Relaxed structures from a DFT study of the Al-terminated θ-CuAl2(110) / about 10 Å of melt-quenched TiN / Al-terminated θ-CuAl2(110) junction

They can include metastable forms and reference structures, such as a clean host or a free molecule. Learned potentials proposed many of the starting structures, and made any amorphous part.

The stack (Al80Cu48N37Ti37), relaxed in r2SCAN under constraints:
202
Lattice="9.5987 0 0 -4.7994 8.4873 0 0 0 45" pbc="T T F"
Al 2.4 2.892 6.5
Al 7.199 2.892 6.5
Al 0 7.136 6.5
Al 4.799 7.136 6.5
Cu 1.2 0.77 7.27
Cu 3.6 0.77 7.27
Cu 5.999 0.77 7.27
Cu 8.399 0.77 7.27
Cu -1.2 5.014 7.27
Cu 1.2 5.014 7.27
Cu 3.6 5.014 7.27
Cu 5.999 5.014 7.27
Al 0 2.892 8.041
Al 4.799 2.892 8.041
Al -2.4 7.136 8.041
Al 2.4 7.136 8.041
Al 0 0 9.392
Al 4.799 0 9.392
Al 2.4 1.541 9.392
Al 7.199 1.541 9.392
Al -2.4 4.244 9.392
Al 2.4 4.244 9.392
Al 0 5.784 9.392
Al 4.799 5.784 9.392
Al 0 2.892 10.744
Al 4.799 2.892 10.744
Al -2.4 7.136 10.744
Al 2.4 7.136 10.744
Cu 1.211 0.768 11.473
Cu 3.614 0.751 11.508
Cu 5.994 0.769 11.497
Cu 8.392 0.78 11.487
Cu -1.202 5.028 11.538
Cu 1.192 5.021 11.522
Cu 3.598 5.005 11.502
Cu 6.003 5.016 11.513
Al 4.799 7.139 12.249
Al 2.406 2.886 12.265
Al 7.193 2.903 12.31
Al 0.006 7.128 12.4
Al 0.009 1.599 13.526
Al 4.802 1.519 13.619
Al 4.799 4.276 13.65
Al 2.416 5.758 13.631
Al -2.39 8.444 13.574
Al 2.423 8.485 13.576
Al -0.02 4.317 13.698
Al -2.397 5.715 13.725
Al 2.475 2.914 14.946
Al 4.789 7.095 14.913
Al 7.182 2.937 15.038
Al -0.102 7.077 15.284
Cu 1.176 0.734 15.548
Cu 8.408 0.827 15.607
Cu 3.559 0.741 15.732
Cu 5.998 0.715 15.673
Cu 1.211 5.03 15.747
Cu 3.6 5.028 15.81
Cu 5.972 5.012 15.821
Cu -1.203 4.964 16.196
Al 0.207 2.816 16.303
Al 4.721 2.797 16.448
Al 2.464 7.161 16.387
Al -2.655 7.25 16.574
Ti 6.8 3.606 17.922
N 1.136 2.449 18.085
N 3.159 7.63 18.138
Ti 4.539 6.196 18.206
Ti -0.04 0.667 18.319
Ti 6.69 0.795 18.294
N 5.021 2.57 18.341
N -3.481 7.404 18.343
N 8.031 2.193 18.554
Ti 3.007 2.028 18.73
Ti -0.081 3.771 18.803
Ti -1.77 6.084 18.903
N 0.299 5.9 19.333
N 6.415 4.836 19.394
N 3.307 0.354 19.454
Ti 2.106 6.665 19.68
N 3.676 5.481 19.817
Ti 4.799 3.787 19.91
N 6.551 0.215 20.187
Ti -3.133 7.953 20.205
N 0.143 0.678 20.365
Ti -0.216 7.912 20.414
Ti 8.143 1.718 20.567
N 3.03 2.98 20.587
N -0.327 3.379 20.647
N -1.569 6.614 20.961
Ti 1.321 2.59 21.435
Ti -2.915 5.214 21.44
Ti -0.083 5.163 21.418
N 5.587 3.401 21.647
Ti 2.921 4.867 21.676
N 1.604 6.416 21.744
N -3.862 6.921 22.005
Ti 4.085 2.095 22.241
Ti 1.788 8.31 22.211
N 4.678 0.2 22.309
Ti 0.2 0.285 22.42
N 7.931 1.327 22.542
N 2.101 1.068 22.57
N 1.247 4.101 22.678
Ti -1.887 7.745 22.689
N -1.596 4.538 22.891
Ti 6.773 2.957 23.202
N 3.438 5.373 23.511
Ti 1.576 5.911 23.762
Ti 5.105 6.304 23.787
N 4.856 2.355 24.047
Ti -0.117 3.643 24.055
Ti 4.856 0.391 24.437
N 1.76 7.851 24.439
Ti 8.106 0.683 24.516
N -4.537 8.188 24.45
Ti 1.815 1.097 24.665
N -1.556 7.716 24.673
Ti 3.722 3.951 24.794
N 5.706 4.746 24.884
Ti -1.934 5.733 24.94
N 7.909 2.636 24.96
N 0.11 5.226 25.129
N 1.787 2.939 25.327
Ti 5.906 2.6 25.787
Ti -4.361 7.878 26.431
Ti 1.278 4.359 26.527
Ti 1.786 8.157 26.528
N 8.342 0.363 26.566
N 4.854 0.967 26.553
N 3.278 4.703 26.615
N -2.724 6.384 26.723
Ti -1.474 7.966 26.686
N 1.829 0.728 26.784
Ti 8.238 2.343 26.871
Ti 5.394 5.009 26.885
Ti 3.153 2.287 26.953
N 6.916 3.74 27.233
Al -1.706 5.236 28.057
Al 3.117 5.256 28.437
Al 5.362 1.023 28.476
Al 0.9 1.098 28.507
Cu 6.732 3.1 29.132
Cu -0.499 7.294 29.106
Cu 4.333 7.33 29.059
Cu 1.884 7.356 29.093
Cu -0.404 3.14 29.157
Cu 1.958 3.184 29.207
Cu -2.889 7.304 29.196
Cu 4.34 3.139 29.26
Al 7.939 0.976 29.792
Al 3.14 0.988 29.947
Al 0.685 5.246 29.857
Al 5.525 5.238 29.979
Al -1.641 3.877 31.246
Al 3.124 6.653 31.23
Al 0.711 8.086 31.238
Al 5.565 2.343 31.276
Al 0.763 2.359 31.285
Al 3.149 3.918 31.314
Al -1.67 6.577 31.271
Al -4.083 8.118 31.253
Al 7.947 1.001 32.54
Al 3.143 0.992 32.612
Al 0.737 5.238 32.6
Al 5.555 5.242 32.642
Cu -0.451 3.116 33.38
Cu 1.947 3.116 33.388
Cu 4.35 3.113 33.4
Cu 6.753 3.108 33.367
Cu -2.864 7.365 33.38
Cu -0.454 7.361 33.373
Cu 1.94 7.368 33.369
Cu 4.329 7.371 33.375
Al 0.743 0.996 34.143
Al 5.543 0.996 34.143
Al -1.656 5.24 34.143
Al 3.143 5.24 34.143
Al 3.143 2.348 35.495
Al 7.942 2.348 35.495
Al 0.743 3.888 35.495
Al 5.543 3.888 35.495
Al 0.743 6.591 35.495
Al 5.543 6.591 35.495
Al -1.656 8.132 35.495
Al 3.143 8.132 35.495
Al 0.743 0.996 36.846
Al 5.543 0.996 36.846
Al -1.656 5.24 36.846
Al 3.143 5.24 36.846
Cu -0.457 3.118 37.616
Cu 1.943 3.118 37.616
Cu 4.343 3.118 37.616
Cu 6.743 3.118 37.616
Cu -2.856 7.362 37.616
Cu -0.457 7.362 37.616
Cu 1.943 7.362 37.616
Cu 4.343 7.362 37.616
Al 3.143 0.996 38.387
Al 7.942 0.996 38.387
Al 0.743 5.24 38.387
Al 5.543 5.24 38.387

The stack (Al80Cu48N37Ti37), relaxed in r2SCAN under constraints:
202
Lattice="9.5987 0 0 -4.7994 8.4873 0 0 0 45" pbc="T T F"
Al 2.4 2.892 6.5
Al 7.199 2.892 6.5
Al 0 7.136 6.5
Al 4.799 7.136 6.5
Cu 1.2 0.77 7.27
Cu 3.6 0.77 7.27
Cu 5.999 0.77 7.27
Cu 8.399 0.77 7.27
Cu -1.2 5.014 7.27
Cu 1.2 5.014 7.27
Cu 3.6 5.014 7.27
Cu 5.999 5.014 7.27
Al 0 2.892 8.041
Al 4.799 2.892 8.041
Al -2.4 7.136 8.041
Al 2.4 7.136 8.041
Al 0 0 9.392
Al 4.799 0 9.392
Al 2.4 1.541 9.392
Al 7.199 1.541 9.392
Al -2.4 4.244 9.392
Al 2.4 4.244 9.392
Al 0 5.784 9.392
Al 4.799 5.784 9.392
Al 0 2.892 10.744
Al 4.799 2.892 10.744
Al -2.4 7.136 10.744
Al 2.4 7.136 10.744
Cu 1.199 0.778 11.504
Cu 3.601 0.773 11.501
Cu 6.011 0.78 11.497
Cu 8.396 0.788 11.512
Cu -1.198 5.004 11.524
Cu 1.193 5.017 11.514
Cu 3.59 5.01 11.509
Cu 5.996 5.007 11.494
Al 4.794 7.137 12.219
Al 2.393 2.893 12.31
Al -0.001 7.149 12.297
Al 7.196 2.896 12.351
Al 7.174 0.013 13.632
Al 0.042 1.552 13.61
Al 4.806 1.575 13.565
Al 4.773 4.296 13.636
Al -2.399 5.748 13.612
Al 2.382 5.755 13.647
Al -2.396 8.481 13.6
Al -0.011 4.302 13.677
Al 4.718 7.112 14.848
Al 2.393 2.944 14.994
Al 0.041 7.18 14.979
Al 7.081 2.978 15.13
Cu 3.615 0.84 15.629
Cu 8.372 0.867 15.641
Cu 1.182 0.741 15.739
Cu 5.949 0.866 15.732
Cu 5.942 5.095 15.694
Cu 1.164 5.08 15.815
Cu -1.21 5.033 15.868
Cu 3.593 4.973 15.877
Al -2.286 7.107 16.236
Al 2.359 7.15 16.328
Al -0.045 2.918 16.379
Al 4.747 2.84 16.882
N -2.939 8.291 17.479
Ti 4.971 7.296 17.809
Ti 2.111 3.779 17.864
N 3.016 7.84 17.899
Ti 6.828 4.685 18.104
N 0.45 2.545 18.186
Ti 8.381 1.243 18.433
Ti -0.041 5.857 18.449
N 3.403 2.447 18.473
N 5.953 3.059 18.563
Ti 1.721 1.154 18.877
N 5.479 5.76 18.913
N 0.158 7.63 19.205
Ti 4.913 1.314 19.279
N -1.329 4.676 19.448
N 1.55 5.012 19.392
Ti 4.428 4.14 19.465
N 4.847 8.398 19.516
Ti 2.048 7.688 19.561
Ti 0.203 3.471 19.976
N 7.084 1.147 20.06
Ti 7.003 3.18 20.532
Ti 5.381 6.844 20.642
N 1.423 1.862 20.749
N 4.701 2.364 20.962
Ti 8.969 0.922 21.083
N 4.09 5.285 21.063
Ti 2.153 5.41 21.309
Ti -0.219 7.316 21.262
N -2.404 7.305 21.457
Ti 2.953 0.858 21.6
N -0.757 2.902 21.627
N 1.913 7.4 21.579
Ti 6.044 0.901 21.899
Ti 4.458 3.745 22.266
N 4.554 7.824 22.284
N 6.53 4.059 22.422
Ti -1.92 5.623 22.373
Ti 1.116 2.671 22.53
N 2.408 4.034 22.63
N 0.045 5.802 22.623
N 4.437 0.133 22.814
Ti 2.924 7.57 23.306
N 1.979 1.142 23.41
Ti -1.574 2.815 23.435
N 7.293 1.03 23.454
Ti -3.535 7.835 23.455
Ti 1.257 5.06 24.025
N 4.718 3.169 24.246
N -2.344 6.33 24.21
Ti -0.489 7.131 24.21
Ti 3.746 1.476 24.283
N 0.26 3.24 24.317
Ti 6.156 4.542 24.43
N 3.052 5.922 24.628
Ti 6.239 1.39 25.28
Ti 1.103 1.654 25.289
N 7.324 3.296 25.386
N -4.17 8.124 25.383
N 4.5 0.115 25.624
Ti 3.665 4.205 25.611
N 0.301 5.806 25.63
N 2.772 2.386 25.922
Ti 3.889 7.001 26.024
Ti -0.54 3.94 26.05
Ti -2.935 6.792 26.132
N 2.47 8.344 26.11
N 5.297 5.366 26.179
Ti 0.839 7.31 26.672
N 0.013 2.212 26.881
Ti 3.853 1.3 27.14
Ti 6.3 3.929 27.138
N 5.78 1.998 27.15
Ti 7.895 1.389 27.327
Al 0.987 1.393 28.318
Al -1.426 5.581 28.39
Al 3.359 5.567 28.408
Cu -2.592 7.782 28.817
Cu 4.576 7.753 28.938
Al 5.796 1.408 28.993
Cu -0.234 3.497 29.093
Cu -0.224 7.73 29.08
Cu 2.199 7.727 29.145
Cu 2.188 3.467 29.164
Cu 4.557 3.551 29.277
Cu 7.039 3.493 29.497
Al 0.964 5.609 29.782
Al 5.782 5.698 29.769
Al 3.295 1.345 29.954
Al 8.303 1.302 30.051
Al -1.432 7.001 31.18
Al 3.41 6.967 31.215
Al -3.807 8.396 31.166
Al 0.976 2.682 31.26
Al 3.35 4.26 31.32
Al 0.964 8.395 31.317
Al 5.753 2.68 31.414
Al -1.347 4.297 31.387
Al 0.984 5.573 32.518
Al 5.78 5.588 32.514
Al 3.382 1.335 32.629
Al 8.194 1.338 32.689
Cu -0.204 3.455 33.412
Cu 2.181 3.459 33.395
Cu 4.576 3.479 33.427
Cu 6.982 3.483 33.438
Cu -2.621 7.7 33.351
Cu -0.222 7.683 33.404
Cu 2.184 7.677 33.39
Cu 4.59 7.691 33.373
Al 0.985 1.336 34.162
Al 5.784 1.336 34.162
Al -1.415 5.579 34.162
Al 3.385 5.579 34.162
Al -1.415 2.687 35.513
Al 3.385 2.687 35.513
Al 0.985 4.228 35.513
Al 5.784 4.228 35.513
Al -3.814 6.931 35.513
Al 0.985 6.931 35.513
Al -1.415 8.472 35.513
Al 3.385 8.472 35.513
Al 0.985 1.336 36.864
Al 5.784 1.336 36.864
Al -1.415 5.579 36.864
Al 3.385 5.579 36.864
Cu -0.215 3.458 37.635
Cu 2.185 3.458 37.635
Cu 4.584 3.458 37.635
Cu 6.984 3.458 37.635
Cu -2.615 7.701 37.635
Cu -0.215 7.701 37.635
Cu 2.185 7.701 37.635
Cu 4.584 7.701 37.635
Al 3.385 1.336 38.405
Al 8.184 1.336 38.405
Al 0.985 5.579 38.405
Al 5.784 5.579 38.405

The stack (Al80Cu48N37Ti37), relaxed in r2SCAN under constraints:
202
Lattice="9.5987 0 0 -4.7994 8.4873 0 0 0 45" pbc="T T F"
Al 2.4 2.892 6.5
Al 7.199 2.892 6.5
Al 0 7.136 6.5
Al 4.799 7.136 6.5
Cu 1.2 0.77 7.27
Cu 3.6 0.77 7.27
Cu 5.999 0.77 7.27
Cu 8.399 0.77 7.27
Cu -1.2 5.014 7.27
Cu 1.2 5.014 7.27
Cu 3.6 5.014 7.27
Cu 5.999 5.014 7.27
Al 0 2.892 8.041
Al 4.799 2.892 8.041
Al -2.4 7.136 8.041
Al 2.4 7.136 8.041
Al 0 0 9.392
Al 4.799 0 9.392
Al 2.4 1.541 9.392
Al 7.199 1.541 9.392
Al -2.4 4.244 9.392
Al 2.4 4.244 9.392
Al 0 5.784 9.392
Al 4.799 5.784 9.392
Al 0 2.892 10.744
Al 4.799 2.892 10.744
Al -2.4 7.136 10.744
Al 2.4 7.136 10.744
Cu 1.204 0.763 11.518
Cu 3.606 0.753 11.52
Cu 5.994 0.754 11.505
Cu 8.398 0.776 11.516
Cu -1.192 5.03 11.509
Cu 1.197 5.019 11.494
Cu 3.607 5.014 11.489
Cu 6.007 5.025 11.499
Al 7.207 2.896 12.232
Al 2.395 2.889 12.252
Al 4.799 7.143 12.289
Al -0.007 7.127 12.389
Al 2.431 5.83 13.536
Al 0.011 1.564 13.63
Al 4.81 4.193 13.567
Al 0.006 4.279 13.635
Al -2.383 8.47 13.637
Al 7.197 0.066 13.658
Al 4.777 1.448 13.673
Al -2.378 5.741 13.65
Al 2.434 2.845 14.912
Al 7.207 2.904 14.879
Al 4.753 7.139 14.978
Al -0.168 7.164 15.247
Cu 3.581 5.012 15.609
Cu 1.206 5.172 15.603
Cu 1.196 0.694 15.684
Cu 5.964 4.967 15.671
Cu 5.962 0.753 15.805
Cu 8.377 0.842 15.781
Cu -1.242 4.96 15.943
Cu 3.513 0.737 15.979
Al 4.791 2.867 16.249
Al 0.187 2.998 16.359
Al 2.453 7.174 16.369
Al -2.718 6.965 16.58
N -0.497 1.655 17.547
Ti 7.189 2.901 17.746
N 1.494 3.509 17.675
N 5.085 3.247 18.056
Ti 4.622 8.251 18.146
N 2.884 7.215 18.242
Ti 1.551 5.401 18.378
N -3.1 7.038 18.515
Ti -1.377 8.232 18.508
Ti 3.135 2.936 18.584
Ti 5.239 5.162 18.694
N 0.013 6.913 18.797
Ti 0.293 2.787 19.038
Ti 1.375 8.32 18.984
N 7.141 1.549 19.192
Ti -1.282 5.431 19.22
N 3.228 4.761 19.342
N 4.36 1.156 19.368
N 6.846 4.178 19.381
Ti 5.707 2.55 19.902
N 0.392 4.609 19.981
N 9.443 0.104 20.128
N 1.864 2.214 20.061
Ti 3.374 6.634 20.218
Ti -3.358 7.46 20.505
N 5.125 5.864 20.921
N 1.864 7.909 20.857
Ti 7.789 1.022 20.989
Ti 2.089 4.057 20.964
Ti 3.397 1.223 21.119
Ti 0.463 6.391 21.08
N -1.608 6.039 21.199
Ti 6.618 4.71 21.348
Ti 0.641 1.603 21.643
N 6.905 2.679 21.681
N 3.811 3.189 21.909
N 2.398 5.756 21.885
N 1.957 0.237 22.092
N 4.935 0.728 22.277
Ti 4.101 5.287 22.736
N 0.764 3.267 22.834
N 8.696 0.912 22.877
Ti 5.289 2.497 22.946
Ti 2.167 7.495 22.894
Ti -1.316 2.984 23.23
N 0.334 6.541 23.158
Ti -1.54 5.977 23.338
N 6.307 4.559 23.359
Ti 2.586 2.733 23.501
Ti -3.871 8.129 23.692
N 4.064 6.986 23.81
Ti -0.276 8.385 23.918
Ti 0.982 4.907 24.2
N 3.141 4.407 24.307
N -2.045 7.538 24.495
N 4.097 1.855 24.644
N 1.477 8.322 24.792
Ti 8.232 0.42 24.874
N -0.945 4.686 24.888
N 7.604 2.299 25.173
Ti 6.647 4.172 25.231
N 0.586 0.822 25.355
Ti 3.828 5.993 25.509
Ti 2.549 0.902 25.592
Ti 5.762 1.677 25.775
Ti -0.131 2.653 25.954
Ti 3.337 3.485 26.115
N 1.806 5.388 26.126
N 5.805 5.988 26.106
Ti -1.785 6.386 26.19
Ti 1.495 7.243 26.517
N 3.441 7.689 26.564
N 5.278 3.331 26.706
Ti -4.149 7.834 26.909
Al 1.069 4.633 27.767
Al 5.666 4.844 27.766
Al 3.379 0.083 27.931
Al 8.073 0.176 28.231
Cu 2.102 2.315 28.279
Cu 4.531 2.313 28.463
Cu -0.273 2.355 28.529
Cu 6.935 2.326 28.62
Cu -0.243 6.541 28.66
Cu -2.664 6.641 28.896
Cu 2.115 6.572 29.081
Cu 4.509 6.554 29.089
Al -1.499 4.458 29.179
Al 5.666 0.239 29.358
Al 3.298 4.37 29.39
Al 0.951 0.311 29.525
Al 3.343 1.65 30.661
Al 0.961 3.015 30.696
Al 5.721 3.09 30.691
Al 8.154 1.705 30.769
Al 0.841 5.707 30.909
Al -1.409 7.41 30.859
Al 5.816 5.77 30.971
Al 3.342 7.494 31.003
Al 5.724 0.236 32.084
Al -1.466 4.477 32.056
Al 3.354 4.474 32.11
Al 0.956 0.241 32.19
Cu -0.251 2.383 32.919
Cu 2.15 2.36 32.9
Cu 4.548 2.352 32.871
Cu 6.941 2.362 32.889
Cu 2.135 6.584 32.947
Cu -2.64 6.613 32.984
Cu -0.26 6.603 32.952
Cu 4.548 6.592 32.984
Al 3.347 0.239 33.695
Al 8.146 0.239 33.695
Al 0.947 4.483 33.695
Al 5.747 4.483 33.695
Al 0.947 1.591 35.046
Al 5.747 1.591 35.046
Al -1.452 3.132 35.046
Al 3.347 3.132 35.046
Al -1.452 5.834 35.046
Al 3.347 5.834 35.046
Al -3.852 7.375 35.046
Al 0.947 7.375 35.046
Al 3.347 0.239 36.397
Al 8.146 0.239 36.397
Al 0.947 4.483 36.397
Al 5.747 4.483 36.397
Cu -0.253 2.361 37.168
Cu 2.147 2.361 37.168
Cu 4.547 2.361 37.168
Cu 6.946 2.361 37.168
Cu -2.652 6.605 37.168
Cu -0.253 6.605 37.168
Cu 2.147 6.605 37.168
Cu 4.547 6.605 37.168
Al 0.947 0.239 37.938
Al 5.747 0.239 37.938
Al -1.452 4.483 37.938
Al 3.347 4.483 37.938

The stack (Al80Cu48N37Ti37, net moment 0.7 μB), relaxed in r2SCAN under constraints:
202
Lattice="9.5987 0 0 -4.7994 8.4873 0 0 0 45" pbc="T T F"
Al 2.4 2.892 6.5
Al 7.199 2.892 6.5
Al 0 7.136 6.5
Al 4.799 7.136 6.5
Cu 1.2 0.77 7.27
Cu 3.6 0.77 7.27
Cu 5.999 0.77 7.27
Cu 8.399 0.77 7.27
Cu -1.2 5.014 7.27
Cu 1.2 5.014 7.27
Cu 3.6 5.014 7.27
Cu 5.999 5.014 7.27
Al 0 2.892 8.041
Al 4.799 2.892 8.041
Al -2.4 7.136 8.041
Al 2.4 7.136 8.041
Al 0 0 9.392
Al 4.799 0 9.392
Al 2.4 1.541 9.392
Al 7.199 1.541 9.392
Al -2.4 4.244 9.392
Al 2.4 4.244 9.392
Al 0 5.784 9.392
Al 4.799 5.784 9.392
Al 0 2.892 10.744
Al 4.799 2.892 10.744
Al -2.4 7.136 10.744
Al 2.4 7.136 10.744
Cu 1.204 0.763 11.518
Cu 3.606 0.753 11.52
Cu 5.994 0.754 11.506
Cu 8.399 0.776 11.515
Cu -1.192 5.031 11.509
Cu 1.197 5.018 11.495
Cu 3.607 5.013 11.489
Cu 6.008 5.025 11.5
Al 7.208 2.896 12.23
Al 2.397 2.888 12.253
Al 4.8 7.143 12.288
Al -0.006 7.127 12.388
Al 2.434 5.831 13.537
Al 0.011 1.565 13.629
Al 4.81 4.194 13.569
Al 0.006 4.279 13.635
Al -2.383 8.47 13.639
Al 7.197 0.067 13.659
Al 4.777 1.448 13.675
Al -2.379 5.741 13.652
Al 2.433 2.846 14.914
Al 7.207 2.906 14.879
Al 4.752 7.14 14.976
Al -0.17 7.166 15.247
Cu 3.581 5.012 15.613
Cu 1.206 5.174 15.6
Cu 1.194 0.696 15.685
Cu 5.964 4.968 15.673
Cu 5.961 0.753 15.807
Cu 8.376 0.843 15.78
Cu -1.242 4.961 15.945
Cu 3.513 0.739 15.98
Al 4.793 2.868 16.247
Al 0.187 3.002 16.361
Al 2.452 7.174 16.37
Al -2.717 6.969 16.576
N -0.491 1.65 17.541
Ti 7.192 2.895 17.746
N 1.501 3.5 17.675
N 5.09 3.239 18.055
Ti 4.625 8.247 18.143
N 2.888 7.21 18.242
Ti 1.558 5.394 18.377
N -3.101 7.041 18.509
Ti -1.371 8.224 18.507
Ti 3.141 2.928 18.583
Ti 5.242 5.157 18.687
N 0.019 6.906 18.799
Ti 0.3 2.774 19.039
Ti 1.379 8.317 18.986
N 7.148 1.546 19.195
Ti -1.27 5.418 19.22
N 3.236 4.756 19.339
N 4.368 1.148 19.367
N 6.848 4.176 19.379
Ti 5.71 2.546 19.903
N 0.401 4.6 19.981
N 9.45 0.108 20.125
N 1.875 2.208 20.062
Ti 3.378 6.629 20.216
Ti -3.355 7.459 20.5
N 5.131 5.865 20.92
N 1.873 7.905 20.857
Ti 7.796 1.02 20.991
Ti 2.1 4.052 20.962
Ti 3.407 1.215 21.119
Ti 0.47 6.385 21.077
N -1.6 6.031 21.197
Ti 6.622 4.708 21.345
Ti 0.652 1.599 21.647
N 6.918 2.679 21.682
N 3.826 3.184 21.905
N 2.404 5.751 21.882
N 1.964 0.227 22.088
N 4.946 0.722 22.278
Ti 4.11 5.286 22.734
N 0.779 3.266 22.833
N 8.709 0.914 22.879
Ti 5.303 2.492 22.944
Ti 2.169 7.489 22.894
Ti -1.303 2.986 23.239
N 0.34 6.537 23.157
Ti -1.534 5.975 23.333
N 6.302 4.561 23.357
Ti 2.601 2.734 23.499
Ti -3.868 8.126 23.69
N 4.067 6.986 23.807
Ti -0.27 8.381 23.919
Ti 0.988 4.902 24.197
N 3.148 4.407 24.305
N -2.04 7.536 24.496
N 4.108 1.852 24.642
N 1.479 8.314 24.796
Ti 8.233 0.422 24.873
N -0.945 4.681 24.882
N 7.576 2.3 25.151
Ti 6.642 4.175 25.227
N 0.591 0.818 25.352
Ti 3.839 5.994 25.504
Ti 2.552 0.904 25.588
Ti 5.755 1.672 25.79
Ti -0.14 2.654 25.956
Ti 3.323 3.497 26.12
N 1.823 5.375 26.131
N 5.811 5.991 26.105
Ti -1.779 6.383 26.188
Ti 1.503 7.232 26.515
N 3.448 7.685 26.56
N 5.268 3.34 26.697
Ti -4.145 7.836 26.908
Al 1.069 4.629 27.768
Al 5.67 4.843 27.767
Al 3.378 0.085 27.928
Al 8.075 0.176 28.225
Cu 2.103 2.316 28.289
Cu 4.532 2.317 28.459
Cu -0.271 2.354 28.537
Cu 6.938 2.324 28.622
Cu -0.241 6.542 28.656
Cu -2.662 6.641 28.895
Cu 2.116 6.572 29.081
Cu 4.511 6.554 29.087
Al -1.497 4.458 29.17
Al 5.667 0.241 29.35
Al 3.302 4.371 29.392
Al 0.954 0.309 29.526
Al 3.345 1.652 30.661
Al 0.963 3.015 30.7
Al 5.722 3.091 30.69
Al 8.154 1.701 30.772
Al 0.84 5.707 30.907
Al -1.408 7.412 30.857
Al 5.816 5.771 30.97
Al 3.344 7.492 31.002
Al 5.724 0.237 32.08
Al -1.467 4.477 32.054
Al 3.353 4.474 32.112
Al 0.955 0.241 32.191
Cu -0.251 2.384 32.919
Cu 2.151 2.36 32.901
Cu 4.548 2.352 32.87
Cu 6.941 2.362 32.889
Cu 2.135 6.585 32.946
Cu -2.64 6.613 32.984
Cu -0.26 6.604 32.95
Cu 4.548 6.592 32.984
Al 3.347 0.239 33.695
Al 8.146 0.239 33.695
Al 0.947 4.483 33.695
Al 5.747 4.483 33.695
Al 0.947 1.591 35.046
Al 5.747 1.591 35.046
Al -1.452 3.132 35.046
Al 3.347 3.132 35.046
Al -1.452 5.834 35.046
Al 3.347 5.834 35.046
Al -3.852 7.375 35.046
Al 0.947 7.375 35.046
Al 3.347 0.239 36.397
Al 8.146 0.239 36.397
Al 0.947 4.483 36.397
Al 5.747 4.483 36.397
Cu -0.253 2.361 37.168
Cu 2.147 2.361 37.168
Cu 4.547 2.361 37.168
Cu 6.946 2.361 37.168
Cu -2.652 6.605 37.168
Cu -0.253 6.605 37.168
Cu 2.147 6.605 37.168
Cu 4.547 6.605 37.168
Al 0.947 0.239 37.938
Al 5.747 0.239 37.938
Al -1.452 4.483 37.938
Al 3.347 4.483 37.938

One of the parted halves (Al40Cu24N37Ti37), relaxed in r2SCAN with the first 28 atoms held:
138
Lattice="9.5987 0 0 -4.7994 8.4873 0 0 0 45" pbc="T T F"
Al 0.743 0.996 34.143
Al 5.543 0.996 34.143
Al -1.656 5.24 34.143
Al 3.143 5.24 34.143
Al 3.143 2.348 35.495
Al 7.942 2.348 35.495
Al 0.743 3.888 35.495
Al 5.543 3.888 35.495
Al 0.743 6.591 35.495
Al 5.543 6.591 35.495
Al -1.656 8.132 35.495
Al 3.143 8.132 35.495
Al 0.743 0.996 36.846
Al 5.543 0.996 36.846
Al -1.656 5.24 36.846
Al 3.143 5.24 36.846
Cu -0.457 3.118 37.616
Cu 1.943 3.118 37.616
Cu 4.343 3.118 37.616
Cu 6.743 3.118 37.616
Cu -2.856 7.362 37.616
Cu -0.457 7.362 37.616
Cu 1.943 7.362 37.616
Cu 4.343 7.362 37.616
Al 3.143 0.996 38.387
Al 7.942 0.996 38.387
Al 0.743 5.24 38.387
Al 5.543 5.24 38.387
Ti 6.716 3.503 17.99
N 3.235 7.632 18.072
N 1.373 2.269 18.165
N 8.158 2.17 18.264
Ti 4.585 6.267 18.265
Ti 0.051 0.663 18.448
Ti 6.824 0.698 18.406
N 5.148 2.462 18.355
N -3.552 7.373 18.473
Ti 0.018 3.547 18.597
Ti 3.192 1.886 18.784
Ti -1.746 6.13 18.9
N 3.456 0.098 19.225
N 0.349 5.905 19.234
N 6.543 4.72 19.429
Ti 2.148 6.61 19.677
N 3.726 5.425 19.792
Ti 4.852 3.752 19.939
N 6.66 0.193 20.221
Ti -3.031 7.939 20.237
N 0.282 0.716 20.413
Ti -0.118 7.879 20.423
N -0.248 3.348 20.463
Ti 8.224 1.672 20.577
N 3.14 2.843 20.55
N -1.478 6.595 20.967
Ti 1.378 2.536 21.301
Ti -0.011 5.106 21.299
Ti -2.892 5.24 21.411
Ti 3.049 4.787 21.695
N 1.662 6.374 21.706
N 5.297 3.715 21.855
N -3.788 6.968 22.01
Ti 1.86 8.288 22.241
N 4.754 0.235 22.31
Ti 4.059 2.074 22.325
Ti 0.31 0.316 22.441
N 8.067 1.177 22.493
N 2.2 1.089 22.598
N 1.29 4.032 22.588
N -1.551 4.473 22.719
Ti -1.795 7.724 22.701
Ti 6.502 3.427 23.483
N 3.455 5.409 23.558
Ti 1.582 5.866 23.693
Ti 5.177 6.3 23.761
Ti -0.187 3.597 23.886
N 4.792 2.297 24.168
N 1.835 7.849 24.427
N -4.499 8.159 24.444
Ti 4.912 0.345 24.457
Ti 8.164 0.718 24.482
Ti 1.838 1.113 24.672
N -1.49 7.701 24.701
N 7.828 2.659 24.903
Ti 3.729 3.982 24.852
N 5.797 4.66 24.869
N 0.126 5.144 25.025
Ti -1.888 5.733 25.032
N 1.935 2.937 25.338
Ti 5.869 2.548 25.93
Ti -4.327 7.88 26.424
N 8.405 0.425 26.55
Ti 1.274 4.353 26.467
Ti 1.87 8.176 26.534
N 4.854 0.905 26.588
N 3.267 4.781 26.621
N -2.771 6.407 26.715
Ti -1.453 7.956 26.724
N 1.848 0.725 26.785
Ti -1.313 2.4 26.803
Ti 5.39 5.016 26.945
Ti 3.155 2.279 27.006
N 6.959 3.781 27.208
Al -1.682 5.256 28.061
Al 3.093 5.265 28.447
Al 5.364 0.991 28.504
Al 0.895 1.093 28.509
Cu 6.736 3.095 29.087
Cu -0.51 7.282 29.14
Cu 4.33 7.331 29.05
Cu 1.88 7.359 29.099
Cu -0.408 3.135 29.151
Cu 4.348 3.144 29.242
Cu 1.953 3.184 29.206
Cu -2.895 7.301 29.209
Al 7.94 0.977 29.775
Al 0.683 5.239 29.877
Al 3.133 0.992 29.958
Al 5.521 5.234 29.974
Al -1.646 3.869 31.237
Al 3.123 6.652 31.23
Al 0.71 8.089 31.247
Al 5.566 2.348 31.266
Al 0.759 2.362 31.284
Al 3.154 3.917 31.309
Al -1.677 6.571 31.289
Al -4.085 8.121 31.256
Al 7.946 1.001 32.532
Al 3.144 0.992 32.619
Al 0.738 5.238 32.609
Al 5.555 5.24 32.64
Cu -0.451 3.114 33.38
Cu 1.947 3.117 33.386
Cu 4.35 3.114 33.401
Cu 6.753 3.106 33.363
Cu -2.866 7.366 33.384
Cu -0.454 7.362 33.379
Cu 1.94 7.37 33.371
Cu 4.328 7.37 33.374
